Relaxed structures from a DFT study of a free-standing 0.67 nm thick (111) film of Ta (Im-3m); 7 atomic layers

They can include metastable forms, forms that only their symmetry keeps from distorting, and reference structures, such as a clean host or a free molecule. Many lattices were held, and may come from another functional.

A film (7 Ta atoms), relaxed in PBEsol:
7
Lattice="4.6793 0 0 2.3396 4.0524 0 0 0 20.7" pbc="T T F"
Ta 0 0 7.841
Ta 4.679 2.702 8.558
Ta 2.34 1.351 9.333
Ta 0 0 10.35
Ta 4.679 2.702 11.367
Ta 2.34 1.351 12.142
Ta 0 0 12.859

A film (7 Ta atoms), relaxed in r2SCAN:
7
Lattice="4.6793 0 0 2.3396 4.0524 0 0 0 20.7" pbc="T T F"
Ta 0 0 7.818
Ta 4.679 2.702 8.536
Ta 2.34 1.351 9.318
Ta 0 0 10.35
Ta 4.679 2.702 11.382
Ta 2.34 1.351 12.164
Ta 0 0 12.882

A film (7 Ta atoms, net moment 1.8 μB), relaxed in r2SCAN:
7
Lattice="4.6793 0 0 2.3396 4.0524 0 0 0 20.7" pbc="T T F"
Ta 0 0 7.794
Ta 4.679 2.702 8.518
Ta 2.34 1.351 9.316
Ta 0 0 10.35
Ta 4.679 2.702 11.384
Ta 2.34 1.351 12.182
Ta 0 0 12.906
